Relaxed point defects in AgCuGeSe3 (Cc)

Each is one defect in a periodic cell, named by the atoms that it adds and removes. Nearby atoms may have rearranged, and its site needn't be the most stable one. Unless it was free, the lattice is the bulk crystal's, which may come from another functional.

Pd in place of one Ag atom (Ag7Cu8Ge8PdSe24, charge +1), relaxed in r2SCAN:
48
Lattice="-6.1163 -6.0859 6.5711 -6.1163 6.0859 6.5711 -7.9422 -6.0859 -6.6215" pbc="T T T"
Cu -9.223 -5.068 -3.473
Se -10.205 -3.077 -2.614
Se -10.397 -6.934 -2.524
Se -6.979 -5.182 -2.432
Pd -13.985 -9.11 -0.089
Cu -10.551 -7.09 -0.135
Cu -7.036 -1.006 -0.11
Ag -10.539 -3.024 -0.008
Ag -3.535 -3.041 -0.035
Ge -13.986 -5.065 0.082
Ge -6.937 -5.052 0.089
Se -11.607 -9.08 0.585
Se -7.989 -3.015 0.72
Se -11.711 -5.206 0.798
Se -8.305 -6.969 0.868
Se -11.811 -0.888 0.858
Se -4.788 -0.915 0.884
Ag -11.871 -9.116 3.185
Cu -11.841 -5.069 3.186
Ag -15.388 -3.059 3.236
Cu -8.313 1.008 3.196
Ge -15.275 -7.143 3.314
Ag -8.297 -3.06 3.319
Ag -4.814 3.005 3.288
Ge -8.255 -7.113 3.379
Ge -11.742 -1.033 3.376
Ge -4.727 -1.05 3.405
Se -12.832 -3.046 3.948
Se -9.344 3.026 3.924
Se -13.022 -6.955 4.077
Se -16.622 -5.218 4.108
Se -5.783 -3.115 4.102
Se -9.484 -0.866 4.117
Se -9.593 -5.196 4.184
Se -6.076 0.873 4.19
Cu -9.583 -1.011 6.512
Cu -6.126 5.105 6.498
Ge -16.581 -5.052 6.621
Ag -13.169 -3.025 6.561
Ge -9.529 -5.049 6.709
Se -7.213 -5.117 7.339
Se -10.617 -3.026 7.253
Se -7.112 3.071 7.251
Se -14.325 -5.211 7.379
Se -7.304 -1.026 7.396
Se -10.789 0.864 7.399
Cu -10.947 1.005 9.773
Se -12.106 -0.895 10.677

Pd in place of one Ag atom (Ag7Cu8Ge8PdSe24, charge +3), relaxed in r2SCAN:
48
Lattice="-6.1163 -6.0859 6.5711 -6.1163 6.0859 6.5711 -7.9422 -6.0859 -6.6215" pbc="T T T"
Cu -9.181 -5.05 -3.455
Se -10.219 -3.062 -2.651
Se -10.373 -6.937 -2.553
Se -6.956 -5.18 -2.427
Cu -10.528 -7.071 -0.169
Ag -10.534 -3.046 -0.052
Cu -7.068 -1.001 -0.079
Pd -13.98 -9.131 -0.049
Ag -3.545 -3.051 -0.02
Ge -13.966 -5.053 0.065
Ge -6.936 -5.07 0.096
Se -11.606 -9.054 0.594
Se -8.004 -3.039 0.708
Se -11.707 -5.212 0.805
Se -8.294 -7.001 0.864
Se -11.809 -0.904 0.867
Se -4.802 -0.908 0.88
Ag -11.879 -9.088 3.184
Cu -11.862 -5.093 3.183
Cu -8.307 1.013 3.218
Ge -15.282 -7.119 3.312
Ag -15.341 -3.072 3.254
Ag -8.263 -3.051 3.301
Ge -8.286 -7.119 3.385
Ge -11.733 -1.034 3.378
Ge -4.713 -1.006 3.396
Se -9.363 3.018 3.942
Se -12.82 -3.069 3.966
Se -13.041 -6.956 4.105
Se -16.638 -5.196 4.121
Se -9.473 -0.877 4.124
Se -9.607 -5.175 4.157
Se -5.784 -3.073 4.15
Se -6.055 0.92 4.171
Cu -9.59 -0.995 6.515
Ge -16.597 -5.046 6.63
Ag -13.128 -3.053 6.558
Cu -6.164 5.089 6.565
Ge -9.548 -5.052 6.668
Se -7.224 -5.105 7.332
Se -10.611 -3.003 7.264
Se -7.132 3.056 7.273
Se -14.337 -5.198 7.393
Se -7.29 -0.982 7.379
Se -10.799 0.861 7.475
Cu -11.007 1.003 9.846
Ag -10.928 -3.008 9.852
Se -12.138 -0.895 10.737

Pd in place of one Ag atom (Ag7Cu8Ge8PdSe24, atomic moments summing to 0.8 μB), relaxed in r2SCAN:
48
Lattice="-6.1163 -6.0859 6.5711 -6.1163 6.0859 6.5711 -7.9422 -6.0859 -6.6215" pbc="T T T"
Cu -9.23 -5.072 -3.468
Se -10.203 -3.064 -2.62
Se -10.403 -6.939 -2.523
Se -6.986 -5.195 -2.436
Cu -10.554 -7.092 -0.131
Cu -7.031 -1.015 -0.113
Pd -14.013 -9.1 -0.046
Ag -10.543 -3.017 -0.004
Ag -3.541 -3.039 -0.025
Ge -13.984 -5.063 0.082
Ge -6.931 -5.053 0.086
Se -11.592 -9.1 0.593
Se -7.983 -3.03 0.712
Se -11.712 -5.204 0.79
Se -11.808 -0.879 0.849
Se -8.302 -6.964 0.861
Se -4.781 -0.904 0.875
Ag -11.884 -9.128 3.204
Cu -11.845 -5.072 3.18
Ag -15.392 -3.063 3.235
Cu -8.312 1.007 3.196
Ge -15.275 -7.137 3.306
Ag -8.306 -3.059 3.332
Ag -4.824 3.003 3.301
Ge -8.248 -7.113 3.376
Ge -4.729 -1.058 3.402
Ge -11.744 -1.032 3.368
Se -12.825 -3.04 3.945
Se -9.333 3.037 3.921
Se -13.026 -6.954 4.072
Se -16.621 -5.22 4.111
Se -5.78 -3.092 4.105
Se -9.491 -0.864 4.112
Se -9.593 -5.203 4.169
Se -6.075 0.862 4.185
Cu -9.585 -1.012 6.512
Cu -6.124 5.108 6.498
Ge -16.572 -5.044 6.629
Ag -13.169 -3.023 6.569
Ge -9.519 -5.054 6.699
Se -7.104 3.068 7.244
Se -7.216 -5.123 7.343
Se -10.606 -3.04 7.252
Se -14.317 -5.218 7.374
Se -7.31 -1.011 7.398
Se -10.789 0.861 7.397
Cu -10.948 1.016 9.778
Se -12.105 -0.887 10.672

Pd in place of one Ag atom (Ag7Cu8Ge8PdSe24, charge +2, atomic moments summing to 0.8 μB), relaxed in r2SCAN:
48
Lattice="-6.1163 -6.0859 6.5711 -6.1163 6.0859 6.5711 -7.9422 -6.0859 -6.6215" pbc="T T T"
Cu -9.206 -5.064 -3.458
Se -10.213 -3.07 -2.631
Se -10.39 -6.944 -2.545
Se -6.967 -5.184 -2.429
Cu -10.54 -7.086 -0.154
Pd -14.003 -9.127 -0.085
Cu -7.044 -1.007 -0.108
Ag -3.542 -3.051 -0.025
Ag -10.531 -3.031 -0.026
Ge -13.969 -5.058 0.064
Ge -6.938 -5.062 0.092
Se -11.621 -9.07 0.587
Se -7.991 -3.025 0.714
Se -11.705 -5.209 0.791
Se -8.299 -6.988 0.867
Se -11.801 -0.894 0.867
Se -4.787 -0.905 0.87
Ag -11.866 -9.11 3.187
Cu -11.846 -5.075 3.176
Ag -15.365 -3.069 3.236
Cu -8.318 1.009 3.193
Ge -15.274 -7.134 3.321
Ag -8.291 -3.052 3.308
Ag -4.814 3.03 3.284
Ge -8.274 -7.119 3.382
Ge -11.741 -1.04 3.382
Ge -4.727 -1.024 3.388
Se -9.348 3.017 3.938
Se -12.829 -3.058 3.954
Se -13.024 -6.956 4.079
Se -16.63 -5.208 4.114
Se -5.786 -3.092 4.103
Se -9.482 -0.865 4.125
Se -9.599 -5.185 4.165
Se -6.073 0.892 4.174
Cu -9.581 -1.012 6.519
Cu -6.131 5.091 6.525
Ge -16.587 -5.049 6.626
Ag -13.15 -3.035 6.558
Ge -9.533 -5.05 6.676
Se -7.208 -5.124 7.342
Se -10.613 -3.023 7.256
Se -7.12 3.06 7.253
Se -14.328 -5.21 7.377
Se -7.288 -0.998 7.39
Se -10.792 0.855 7.435
Cu -10.979 0.994 9.808
Se -12.124 -0.9 10.703

Pd in place of one Ag atom (Ag15Cu16Ge16PdSe48, charge -1), relaxed in r2SCAN:
96
Lattice="-14.0586 0 -0.0504 2.6017 12.1718 -6.5837 2.6017 -12.1718 -6.5837" pbc="T T T"
Se -2.959 0.846 -12.35
Se 4.105 0.975 -12.358
Se -6.624 -0.87 -12.294
Se 0.402 -0.886 -12.258
Cu -6.658 -5.037 -10.004
Cu 0.384 -5.034 -9.973
Cu -3.136 1.062 -9.976
Cu 3.895 1.057 -9.977
Ag -3.143 -3.066 -9.866
Ag -6.689 3.033 -9.931
Ag 0.389 3.028 -9.861
Ge -10.062 5.098 -9.865
Ag 3.876 -3.073 -9.821
Ge -6.544 -1.001 -9.797
Ge 0.48 -1.002 -9.765
Ge -3.03 5.081 -9.783
Se -7.606 -3.001 -9.197
Se -0.585 -3.003 -9.165
Se -4.113 3.089 -9.191
Se 2.949 3.097 -9.163
Se -7.826 -6.925 -9.085
Se -0.775 -6.929 -9.061
Se -4.293 -0.844 -9.076
Se -7.816 5.248 -9.089
Se -0.781 5.244 -9.067
Se -4.417 -5.207 -8.998
Se 2.611 -5.218 -8.953
Se 2.731 -0.829 -9.044
Se -7.928 0.889 -9.01
Se -0.899 0.894 -8.966
Se -4.416 6.971 -8.997
Se 2.615 6.97 -8.985
Cu -7.957 -7.145 -6.705
Cu -0.869 -7.118 -6.666
Cu -4.434 -1.052 -6.696
Cu -7.959 5.042 -6.713
Cu -0.912 5.035 -6.687
Cu -4.426 11.122 -6.696
Ag -4.424 -9.101 -6.565
Ag -7.964 -3.025 -6.588
Cu 2.577 -1 -6.649
Ag -4.422 3.069 -6.57
Ag 2.588 3.087 -6.555
Ag -7.965 9.156 -6.585
Cu 2.567 11.193 -6.629
Ge -0.774 -11.162 -6.462
Ge -7.821 -11.145 -6.472
Pd -11.42 -9.072 -6.515
Ge -11.387 -5.097 -6.503
Ge -4.319 -5.084 -6.487
Ag -0.911 -3.014 -6.546
Ge -7.845 1.009 -6.504
Ge -0.815 1.016 -6.458
Ge -11.383 7.106 -6.527
Ge -4.328 7.091 -6.489
Ag -0.897 9.152 -6.536
Se -8.966 -9.161 -5.947
Se -1.862 -9.16 -5.893
Se -5.392 -3.083 -5.9
Se 1.645 -3.06 -5.863
Se -8.907 3.008 -5.9
Se -5.396 9.092 -5.9
Se 1.379 -7.098 -5.755
Se -9.119 -5.239 -5.801
Se -2.063 -5.239 -5.766
Se -5.593 0.85 -5.786
Se -1.874 3.017 -5.85
Se -9.125 6.936 -5.801
Se -2.076 6.931 -5.773
Se 1.651 9.128 -5.846
Se -5.723 -6.969 -5.708
Se -9.23 -0.877 -5.72
Se -2.201 -0.876 -5.684
Se 1.427 0.882 -5.707
Se -5.719 5.204 -5.709
Se 1.314 5.22 -5.693
Cu -9.256 -5.034 -3.421
Cu -2.223 -5.022 -3.386
Cu -5.733 1.052 -3.405
Ag -5.746 -3.063 -3.287
Ag 1.287 -3.067 -3.256
Cu 1.251 1.067 -3.319
Ag -9.267 3.028 -3.283
Ge -9.151 -0.991 -3.206
Ge -2.128 -0.991 -3.172
Ag -2.145 3.038 -3.215
Ge -12.69 5.032 -3.207
Ge -5.625 5.082 -3.198
Se -10.204 -2.999 -2.615
Se -3.192 -2.994 -2.581
Se -6.695 3.085 -2.605
Se -6.895 -0.842 -2.492
Se 0.12 -0.858 -2.441
Se -10.535 0.884 -2.402
Se -3.497 0.9 -2.403
Se 0.35 3.057 -2.376
